Relaxed surfaces of IrNi3O6 (R3)

Miller indices refer to the conventional cell with roughly a = 5.0 Å, c = 13.5 Å. A slab's termination, or an adsorbate's site, needn't be the most stable one. Unless it was free, the lattice is the bulk crystal's, which may come from another functional.

A (0001) slab (2 Ir, 6 Ni and 12 O atoms, net moment 6 μB), relaxed in r2SCAN with the first 10 atoms held:
20
Lattice="4.9955 0 0 -2.4977 4.3262 0 0 0 22.8075" pbc="T T F"
Ni 0 0 6.33
O 1.776 0.033 6.761
O 4.079 1.522 6.761
O 1.638 2.772 6.761
Ir 0 2.884 7.755
Ni 2.498 1.442 7.981
O 0.758 1.586 9.019
O -1.503 2.876 9.019
O 0.745 4.19 9.019
Ni 0 0 9.904
Ni 0 2.884 10.446
O 1.543 0.027 11.328
O 4.2 1.323 11.328
O 1.75 2.976 11.328
Ir 2.498 1.442 12.334
Ni 0 0 12.507
O 3.368 0.11 13.484
O 0.909 1.354 13.484
O 3.216 2.862 13.484
Ni 0 2.884 13.912

A (0001) slab (2 Ir, 6 Ni and 12 O atoms, net moment 6 μB), relaxed in r2SCAN with the first 10 atoms held:
20
Lattice="4.9955 0 0 -2.4977 4.3262 0 0 0 22.8075" pbc="T T F"
Ni 0 2.884 6.437
O 3.363 0.113 6.864
O 0.914 1.357 6.864
O 3.216 2.856 6.864
Ni 0 0 7.832
Ir 2.498 1.442 8.022
O 1.543 0.022 9.026
O 4.205 1.325 9.026
O 1.745 2.979 9.026
Ni 0 2.884 9.904
Ni 0 0 10.461
O 0.799 1.571 11.331
O -1.537 2.848 11.331
O 0.737 4.233 11.331
Ni 2.498 1.442 12.381
Ir 0 2.884 12.563
O 1.776 0.028 13.572
O 4.083 1.524 13.572
O 1.634 2.774 13.572
Ni 0 0 14.002

A (0001) slab with H2O added as an adsorbate (2 H, 6 Ir, 18 Ni and 37 O atoms, net moment 18 μB), relaxed in r2SCAN with the first 30 atoms held:
63
Lattice="0 8.6524 0 -7.4932 4.3262 0 0 0 22.8075" pbc="T T F"
Ni -4.995 2.884 6.437
Ni 0 2.884 6.437
Ni -2.498 7.21 6.437
O -1.779 2.856 6.864
O -4.13 4.439 6.864
O -6.579 5.683 6.864
O -1.584 5.683 6.864
O -4.277 7.182 6.864
O -6.628 8.765 6.864
O -1.632 8.765 6.864
O -4.081 10.01 6.864
O -6.775 11.508 6.864
Ni 0 0 7.832
Ni -2.498 4.326 7.832
Ni -4.995 8.652 7.832
Ir -2.498 1.442 8.022
Ir -4.995 5.768 8.022
Ir 0 5.768 8.022
O -0.79 1.325 9.026
O -3.25 2.979 9.026
O -5.951 4.348 9.026
O -0.955 4.348 9.026
O -3.288 5.651 9.026
O -5.748 7.306 9.026
O -0.753 7.306 9.026
O -3.453 8.674 9.026
O -5.785 9.978 9.026
Ni -4.995 2.884 9.904
Ni 0 2.884 9.904
Ni -2.498 7.21 9.904
Ni -2.5 4.327 10.465
Ni -0.001 8.645 10.464
Ni -4.997 8.652 10.459
O -1.538 2.841 11.32
O -4.269 4.235 11.322
O -6.692 5.883 11.337
O -1.703 5.897 11.346
O -4.039 7.17 11.309
O -6.757 8.544 11.315
O -1.758 8.551 11.348
O -4.199 10.222 11.327
O -6.532 11.497 11.344
Ni -5.008 5.754 12.365
Ni -0.006 5.762 12.386
Ni -2.503 10.09 12.383
Ir -4.989 2.885 12.568
Ir -0.014 2.876 12.557
Ir -2.522 7.196 12.566
O -3.344 2.811 13.549
O -3.461 5.826 13.525
O -0.926 1.518 13.573
O -5.719 4.346 13.583
O -0.716 4.333 13.551
O -5.861 7.08 13.561
O -3.234 8.659 13.588
O -5.903 10.178 13.585
O -0.884 7.086 13.655
Ni -7.491 4.335 14.011
Ni -5.017 8.64 13.99
Ni -2.497 4.34 14.181
H -1.297 6.19 15.017
O -1.798 5.588 15.642
H -2.548 6.124 15.927

A (0001) slab with H2O added as an adsorbate (2 H, 6 Ir, 18 Ni and 37 O atoms, net moment 18 μB), relaxed in r2SCAN with the first 30 atoms held:
63
Lattice="0 8.6524 0 -7.4932 4.3262 0 0 0 22.8075" pbc="T T F"
Ni 0 0 6.33
Ni -2.498 4.326 6.33
Ni -4.995 8.652 6.33
O -0.917 1.522 6.761
O -3.357 2.772 6.761
O -5.717 4.359 6.761
O -0.722 4.359 6.761
O -3.414 5.848 6.761
O -5.855 7.098 6.761
O -0.86 7.098 6.761
O -3.219 8.685 6.761
O -5.912 10.174 6.761
Ir -4.995 2.884 7.755
Ir 0 2.884 7.755
Ir -2.498 7.21 7.755
Ni -2.498 1.442 7.981
Ni -4.995 5.768 7.981
Ni 0 5.768 7.981
O -1.503 2.876 9.019
O -4.251 4.19 9.019
O -6.735 5.913 9.019
O -1.739 5.913 9.019
O -4.001 7.202 9.019
O -6.749 8.516 9.019
O -1.753 8.516 9.019
O -4.237 10.239 9.019
O -6.499 11.529 9.019
Ni 0 0 9.904
Ni -2.498 4.326 9.904
Ni -4.995 8.652 9.904
Ni -7.485 7.207 10.448
Ni -4.998 11.536 10.443
Ni -2.504 7.21 10.453
O -0.792 1.316 11.322
O -3.251 2.98 11.333
O -5.968 4.348 11.328
O -0.941 4.352 11.315
O -5.742 7.282 11.342
O -0.747 7.304 11.326
O -3.448 8.686 11.341
O -5.787 9.979 11.31
O -3.293 5.648 11.351
Ir -2.491 1.451 12.338
Ir -0.001 5.756 12.318
Ir -5.019 5.763 12.353
Ni -2.502 4.326 12.515
Ni -0.011 8.649 12.482
Ni -4.993 8.662 12.52
O -1.741 2.869 13.462
O -4.158 4.447 13.511
O -6.63 5.635 13.463
O -1.582 5.667 13.484
O -6.627 8.785 13.469
O -1.603 8.762 13.475
O -4.065 10.03 13.503
O -6.788 11.529 13.467
O -4.279 7.193 13.555
Ni -2.468 7.208 13.912
Ni -5.013 11.53 13.911
Ni -7.48 7.219 14.08
H -5.26 7.251 14.926
O -6.037 7.17 15.551
H -5.987 6.252 15.843

A (0001) slab with NH3 added as an adsorbate (3 H, 6 Ir, 1 N, 18 Ni and 36 O atoms, net moment 18 μB), relaxed in r2SCAN with the first 30 atoms held:
64
Lattice="0 8.6524 0 -7.4932 4.3262 0 0 0 22.8075" pbc="T T F"
Ni -4.995 2.884 6.437
Ni 0 2.884 6.437
Ni -2.498 7.21 6.437
O -1.779 2.856 6.864
O -4.13 4.439 6.864
O -6.579 5.683 6.864
O -1.584 5.683 6.864
O -4.277 7.182 6.864
O -6.628 8.765 6.864
O -1.632 8.765 6.864
O -4.081 10.01 6.864
O -6.775 11.508 6.864
Ni 0 0 7.832
Ni -2.498 4.326 7.832
Ni -4.995 8.652 7.832
Ir -2.498 1.442 8.022
Ir -4.995 5.768 8.022
Ir 0 5.768 8.022
O -0.79 1.325 9.026
O -3.25 2.979 9.026
O -5.951 4.348 9.026
O -0.955 4.348 9.026
O -3.288 5.651 9.026
O -5.748 7.306 9.026
O -0.753 7.306 9.026
O -3.453 8.674 9.026
O -5.785 9.978 9.026
Ni -4.995 2.884 9.904
Ni 0 2.884 9.904
Ni -2.498 7.21 9.904
Ni -7.489 4.328 10.463
Ni -2.498 4.325 10.465
Ni -4.993 8.653 10.459
O -1.532 2.842 11.318
O -4.257 4.232 11.34
O -6.691 5.898 11.344
O -1.694 5.9 11.322
O -4.026 7.181 11.318
O -6.751 8.558 11.326
O -1.754 8.566 11.34
O -4.193 10.224 11.315
O -6.527 11.504 11.345
Ni -2.485 1.445 12.37
Ni -4.991 5.769 12.386
Ni -7.49 10.094 12.379
Ir -4.977 2.88 12.567
Ir -0.003 2.892 12.564
Ir -2.489 7.201 12.56
O -3.335 2.757 13.536
O -0.764 4.355 13.537
O -0.911 1.534 13.585
O -5.715 4.349 13.622
O -3.401 5.867 13.557
O -5.865 7.107 13.592
O -0.859 7.089 13.581
O -3.205 8.684 13.574
O -5.896 10.18 13.589
Ni -4.981 8.651 13.979
Ni -0.017 8.653 13.988
Ni -2.495 4.323 14.206
H -4.683 4.398 15.187
N -3.811 4.334 15.732
H -3.836 3.488 16.289
H -3.757 5.137 16.345

A (0001) slab with NH3 added as an adsorbate (3 H, 6 Ir, 1 N, 18 Ni and 36 O atoms, net moment 18 μB), relaxed in r2SCAN with the first 30 atoms held:
64
Lattice="0 8.6524 0 -7.4932 4.3262 0 0 0 22.8075" pbc="T T F"
Ni 0 0 6.33
Ni -2.498 4.326 6.33
Ni -4.995 8.652 6.33
O -0.917 1.522 6.761
O -3.357 2.772 6.761
O -5.717 4.359 6.761
O -0.722 4.359 6.761
O -3.414 5.848 6.761
O -5.855 7.098 6.761
O -0.86 7.098 6.761
O -3.219 8.685 6.761
O -5.912 10.174 6.761
Ir -4.995 2.884 7.755
Ir 0 2.884 7.755
Ir -2.498 7.21 7.755
Ni -2.498 1.442 7.981
Ni -4.995 5.768 7.981
Ni 0 5.768 7.981
O -1.503 2.876 9.019
O -4.251 4.19 9.019
O -6.735 5.913 9.019
O -1.739 5.913 9.019
O -4.001 7.202 9.019
O -6.749 8.516 9.019
O -1.753 8.516 9.019
O -4.237 10.239 9.019
O -6.499 11.529 9.019
Ni 0 0 9.904
Ni -2.498 4.326 9.904
Ni -4.995 8.652 9.904
Ni -4.998 2.885 10.443
Ni -7.487 7.207 10.447
Ni -2.501 7.21 10.451
O -0.795 1.321 11.321
O -3.25 2.979 11.327
O -5.961 4.35 11.33
O -0.943 4.353 11.318
O -3.296 5.648 11.344
O -5.744 7.289 11.339
O -0.745 7.302 11.329
O -3.448 8.684 11.338
O -5.785 9.979 11.316
Ir -2.491 1.45 12.334
Ir -5.012 5.769 12.349
Ir -7.492 10.081 12.325
Ni -2.499 4.325 12.509
Ni -4.992 8.659 12.519
Ni -0.005 8.653 12.493
O -1.739 2.866 13.452
O -4.14 4.446 13.507
O -6.606 5.648 13.472
O -1.582 5.664 13.49
O -4.265 7.189 13.525
O -6.62 8.785 13.477
O -1.607 8.767 13.483
O -4.067 10.026 13.504
O -6.784 11.517 13.48
Ni -2.466 7.208 13.892
Ni -5.007 11.538 13.897
Ni -0.001 2.89 14.107
H -5.309 7.186 15.115
N -6.185 7.22 15.653
H -6.186 8.066 16.209
H -6.22 6.414 16.264
